Crystal record: GaAlS2 (P-6m2)

GaAlS2 was built from GaAlTe2 (P-6m2; itself a constructed crystal) by replacing Te by S.

How was it computed?
r2SCAN+D3(BJ): meta-GGA DFT (VASP), gave the structure
HSE06+D3: hybrid DFT (VASP), relaxed for itself
rev-vdW-DF2: plane-wave DFT (VASP), relaxed for itself
PET-OMAD-S+D3(BJ): machine-learned potential, relaxed for itself

Computing times, on virtual CPUs of a shared AMD EPYC server
Method | k-points | One run
r2SCAN+D3(BJ) (VASP) | 8×8×2 | not given
r2SCAN+D3(BJ) (GPAW) | 8×8×2 | 2.3 min on 2 CPUs
rev-vdW-DF2 (VASP) | 8×8×2 | not given
SCAN+rVV10 (VASP) | 8×8×2 | not given
HSE06+D3 (VASP) | 4×4×1 | not given
B1WC (VASP) | 4×4×1 | not given
PET-OMAD-S+D3(BJ) | n/a | under 1 s on 1 CPU
One run is the wall time to compute the 8-atom cell from scratch, at fixed geometry with those k-points, plus any analysis of its bands, orbitals and charges, which differs between methods. Semilocal runs correct the energies, forces and stresses of HSE06+D3 (VASP) for a coarse k-mesh, and a single run's time leaves them out.

The formation energy's elemental references include the S8 molecule. HSE06+D3 (VASP): In tests on layered crystals, this functional mostly had a layer's own lattice within 1%, but put the layers 2 to 3% too far apart. The HSE06+D3 k-mesh is coarse, which can put its gap about 0.1 eV off.

Where are the atoms?
The crystal is hexagonal, P-6m2 (No. 187), with a = 3.565 Å, c = 15.661 Å. Its sites are Al 2h (1/3, 2/3, 0.4176); Ga 2g (0, 0, 0.0777); S 2g (0, 0, 0.3513), 2i (2/3, 1/3, 0.1464).

What does the calculation predict?
Property | r2SCAN+D3(BJ) | HSE06+D3 | rev-vdW-DF2 | PET-OMAD-S+D3(BJ)
Band gap (eV) | 1.77 | 2.34 | 1.40 | n/a
Formation energy (eV/atom) | −0.940 | n/a | −0.878 | −0.822
Volume per atom (Å³) | 21.54 | 22.03 | 21.74 | 20.27
Bulk modulus (GPa) | 35 | 27 | 35 | 42
Harmonic-mean electron mass (m_e) | 0.684 | n/a | 0.657 | n/a
Harmonic-mean hole mass (m_e) | 0.58 | n/a | 0.49 | n/a
Shear modulus (GPa) | 23 | 17 | 22 | 25
Highest TO phonon at Γ (cm⁻¹) | n/a | n/a | 488 | 502

In r2SCAN+D3(BJ) the gap is indirect; the valence edge is mainly S p.

What is known of its stability?
At 0 K, rev-vdW-DF2 finds no imaginary vibration at the zone centre.